Relaxed crystal structures

Ho3Pd2Ge3 (Cmcm), relaxed in r2SCAN:
{"group": "Cmcm", "cell": {"a": 4.294, "b": 10.432, "c": 14.291}, "sites": [["Ho", "4c", 0, 0.1367, 0.25], ["Ho", "8f", 0, 0.409, 0.1085], ["Pd", "8f", 0, 0.2995, 0.6011], ["Ge", "4c", 0, 0.8461, 0.25], ["Ge", "8f", 0, 0.1095, 0.0392]]}

Ho3Rh2Si3 (Cmcm), relaxed in r2SCAN:
{"group": "Cmcm", "cell": {"a": 4.158, "b": 10.567, "c": 13.643}, "sites": [["Ho", "4c", 0, 0.1448, 0.25], ["Ho", "8f", 0, 0.42, 0.1136], ["Rh", "8f", 0, 0.2858, 0.5801], ["Si", "4c", 0, 0.8368, 0.25], ["Si", "8f", 0, 0.1102, 0.0396]]}

Ho2ScIr2Si3 (Cmcm), relaxed in r2SCAN:
{"group": "Cmcm", "cell": {"a": 4.139, "b": 10.576, "c": 13.204}, "sites": [["Sc", "4c", 0, 0.1545, 0.25], ["Ho", "8f", 0, 0.4254, 0.1177], ["Ir", "8f", 0, 0.2864, 0.5827], ["Si", "4c", 0, 0.8292, 0.25], ["Si", "8f", 0, 0.1115, 0.0415]]}

Ho2ZrRu2Si3 (Cmcm), relaxed in r2SCAN:
{"group": "Cmcm", "cell": {"a": 4.122, "b": 10.553, "c": 13.359}, "sites": [["Zr", "4c", 0, 0.1524, 0.25], ["Ho", "8f", 0, 0.426, 0.1155], ["Ru", "8f", 0, 0.2856, 0.5826], ["Si", "4c", 0, 0.8271, 0.25], ["Si", "8f", 0, 0.1172, 0.042]]}

Ho2ZrOs2Si3 (Cmcm), relaxed in r2SCAN:
{"group": "Cmcm", "cell": {"a": 4.137, "b": 10.606, "c": 13.278}, "sites": [["Zr", "4c", 0, 0.1578, 0.25], ["Ho", "8f", 0, 0.429, 0.1163], ["Os", "8f", 0, 0.2866, 0.5838], ["Si", "4c", 0, 0.8286, 0.25], ["Si", "8f", 0, 0.1166, 0.04]]}

Ho2ScRu2Si3 (Cmcm), relaxed in r2SCAN:
{"group": "Cmcm", "cell": {"a": 4.131, "b": 10.577, "c": 13.377}, "sites": [["Sc", "4c", 0, 0.1513, 0.25], ["Ho", "8f", 0, 0.4251, 0.1158], ["Ru", "8f", 0, 0.2864, 0.5823], ["Si", "4c", 0, 0.8237, 0.25], ["Si", "8f", 0, 0.1192, 0.0415]]}

Ho2ZrRe2Si3 (Cmcm), relaxed in r2SCAN:
{"group": "Cmcm", "cell": {"a": 4.094, "b": 10.78, "c": 13.44}, "sites": [["Zr", "4c", 0, 0.1558, 0.25], ["Ho", "8f", 0, 0.4313, 0.1171], ["Re", "8f", 0, 0.2838, 0.5857], ["Si", "4c", 0, 0.827, 0.25], ["Si", "8f", 0, 0.115, 0.0385]]}

Ho2MgRu2Si3 (Cmcm), relaxed in r2SCAN:
{"group": "Cmcm", "cell": {"a": 4.147, "b": 10.437, "c": 13.376}, "sites": [["Mg", "4c", 0, 0.1418, 0.25], ["Ho", "8f", 0, 0.4232, 0.1176], ["Ru", "8f", 0, 0.2865, 0.5812], ["Si", "4c", 0, 0.8139, 0.25], ["Si", "8f", 0, 0.1179, 0.0411]]}

Ho2LuRu2Si3 (Cmcm), relaxed in r2SCAN:
{"group": "Cmcm", "cell": {"a": 4.145, "b": 10.592, "c": 13.576}, "sites": [["Lu", "4c", 0, 0.1448, 0.25], ["Ho", "8f", 0, 0.4234, 0.1144], ["Ru", "8f", 0, 0.287, 0.5814], ["Si", "4c", 0, 0.8281, 0.25], ["Si", "8f", 0, 0.1188, 0.0397]]}

Ho2ScRu2Si3 (Cmcm), relaxed in PBEsol:
{"group": "Cmcm", "cell": {"a": 4.107, "b": 10.479, "c": 13.264}, "sites": [["Sc", "4c", 0, 0.1501, 0.25], ["Ho", "8f", 0, 0.4259, 0.1167], ["Ru", "8f", 0, 0.2861, 0.5822], ["Si", "4c", 0, 0.8232, 0.25], ["Si", "8f", 0, 0.117, 0.0414]]}

Ho2ScRu2Si3 (C2/m), relaxed in r2SCAN:
{"group": "C2/m", "cell": {"a": 10.43, "b": 4.115, "c": 13.53, "beta": 89.23}, "sites": [["Ho", "4i", 0.1392, 0, 0.2458], ["Sc", "4i", 0.4198, 0, 0.1098], ["Ho", "4i", 0.4223, 0, 0.3827], ["Ru", "4i", 0.2852, 0, 0.582], ["Ru", "4i", 0.7097, 0, 0.0791], ["Si", "4i", 0.8321, 0, 0.2434], ["Si", "4i", 0.1124, 0, 0.0355], ["Si", "4i", 0.1172, 0, 0.4606]]}

Ho2ScRu2Si3 (Amm2), relaxed in r2SCAN:
{"group": "Amm2", "cell": {"a": 4.205, "b": 11.079, "c": 6.503}, "sites": [["Sc", "2b", 0.5, 0, 0.62], ["Ho", "4e", 0.5, 0.1699, 0.1898], ["Ru", "4d", 0, 0.3021, 0.0067], ["Si", "2a", 0, 0, 0.3433], ["Si", "4d", 0, 0.1086, 0.8435]]}

Ho2ScRu2Si3 (Amm2), relaxed in r2SCAN:
{"group": "Amm2", "cell": {"a": 13.547, "b": 4.114, "c": 10.428}, "sites": [["Ho", "2a", 0, 0, 0.139], ["Ho", "2b", 0.5, 0, 0.8631], ["Sc", "4c", 0.1353, 0, 0.419], ["Ho", "4c", 0.3622, 0, 0.5795], ["Ru", "4c", 0.3276, 0, 0.2892], ["Ru", "4c", 0.1665, 0, 0.7141], ["Si", "2a", 0, 0, 0.8351], ["Si", "2b", 0.5, 0, 0.1734], ["Si", "4c", 0.2092, 0, 0.1151], ["Si", "4c", 0.284, 0, 0.8858]]}
